Relaxed structures: Pm-3m LiTl(110) on Fm-3m Cu(100)

3 cells of LiTl(110) on 8 of Cu(100), with [1-10] along [011]; the film is strained by +4.1% and −1.9% in the plane and +0.4% along its normal. The learned potential PET-MAD placed the film on the substrate, for up to three pairs of terminations. DFT then relaxed up to 6 Å on each side of the interface, with the rest of the substrate held and the rest of the film rigid, and the same atoms of each slab alone.

The interface (56 Cu, 15 Li and 15 Tl atoms), relaxed in r2SCAN+rVV10:
86
Lattice="5.0479 0 0 0 10.0957 0 0 0 35.84" pbc="T T F"
Cu 0 2.523 6.716
Cu 2.524 2.523 6.716
Cu 0 5.047 6.716
Cu 2.524 5.047 6.716
Cu 0 7.571 6.716
Cu 2.524 7.571 6.716
Cu 0 10.095 6.716
Cu 2.524 10.095 6.716
Cu 1.261 1.261 8.434
Cu 3.785 1.261 8.434
Cu 1.261 3.784 8.434
Cu 3.785 3.784 8.434
Cu 1.261 6.308 8.434
Cu 3.785 6.308 8.434
Cu 1.261 8.832 8.434
Cu 3.785 8.832 8.434
Cu 0.001 0.001 10.212
Cu 2.525 0.001 10.212
Cu 0.001 2.525 10.212
Cu 2.525 2.525 10.212
Cu 0.001 5.049 10.212
Cu 2.525 5.049 10.212
Cu 0.001 7.573 10.212
Cu 2.525 7.573 10.212
Cu 1.262 1.262 11.966
Cu 3.786 1.262 11.966
Cu 1.262 3.786 11.966
Cu 3.786 3.786 11.966
Cu 1.262 6.31 11.966
Cu 3.786 6.31 11.966
Cu 1.262 8.834 11.966
Cu 3.786 8.834 11.966
Cu 0.001 0 13.736
Cu 2.523 0 13.736
Cu 2.525 2.524 13.737
Cu 5.047 2.524 13.737
Cu 2.524 5.048 13.738
Cu 5.047 5.047 13.738
Cu 0.001 7.571 13.734
Cu 2.522 7.571 13.734
Cu 1.262 1.256 15.511
Cu 3.786 1.266 15.513
Cu 1.262 3.787 15.509
Cu 3.786 3.783 15.523
Cu 1.261 6.32 15.516
Cu 3.785 6.31 15.507
Cu 1.261 8.828 15.52
Cu 3.785 8.831 15.5
Cu 0.034 2.521 17.294
Cu 2.492 2.522 17.292
Cu 0.023 5.049 17.279
Cu 2.497 5.05 17.279
Cu 2.523 7.573 17.294
Cu 5.046 7.571 17.295
Cu 0.007 10.092 17.276
Cu 2.515 10.095 17.275
Li 1.261 3.932 19.407
Li 1.26 0.743 19.453
Tl 3.782 5.729 19.534
Li 1.26 7.256 19.544
Tl 3.78 8.998 19.468
Tl 3.782 2.26 19.604
Li 3.751 0.567 21.947
Li 3.751 7.362 21.936
Tl 1.232 9.034 21.923
Tl 1.234 2.302 21.971
Li 3.751 4 21.95
Tl 1.232 5.636 21.964
Li 1.248 0.61 24.431
Tl 3.771 2.293 24.431
Li 1.248 3.975 24.431
Tl 3.771 5.658 24.431
Li 1.248 7.341 24.431
Tl 3.771 9.023 24.431
Li 3.768 0.608 26.745
Li 3.768 3.973 26.745
Li 3.768 7.338 26.745
Tl 1.245 2.289 26.919
Tl 1.245 5.654 26.919
Tl 1.245 9.019 26.919
Tl 3.75 2.283 29.204
Tl 3.75 5.648 29.204
Tl 3.75 9.013 29.204
Li 1.23 0.605 29.303
Li 1.23 3.97 29.303
Li 1.23 7.335 29.303

The strained slab of Pm-3m LiTl(110) alone (15 Li and 15 Tl atoms), relaxed in r2SCAN+rVV10:
30
Lattice="5.0479 0 0 0 10.0957 0 0 0 23.04" pbc="T T F"
Li 1.23 0.605 6.602
Li 1.23 3.971 6.608
Li 1.23 7.335 6.601
Tl 3.753 2.285 6.683
Tl 3.754 5.653 6.678
Tl 3.752 9.017 6.674
Tl 1.223 2.288 9.02
Tl 1.224 5.654 9.017
Tl 1.22 9.019 9.01
Li 3.743 0.604 9.165
Li 3.745 3.974 9.16
Li 3.743 7.339 9.164
Li 1.248 0.608 11.519
Tl 3.772 2.291 11.519
Li 1.248 3.973 11.519
Tl 3.772 5.656 11.519
Li 1.248 7.338 11.519
Tl 3.772 9.021 11.519
Li 3.768 0.606 13.833
Li 3.768 3.971 13.833
Li 3.768 7.336 13.833
Tl 1.245 2.287 14.007
Tl 1.245 5.652 14.007
Tl 1.245 9.017 14.007
Tl 3.751 2.28 16.292
Tl 3.751 5.646 16.292
Tl 3.751 9.011 16.292
Li 1.231 0.603 16.391
Li 1.231 3.968 16.391
Li 1.231 7.333 16.391
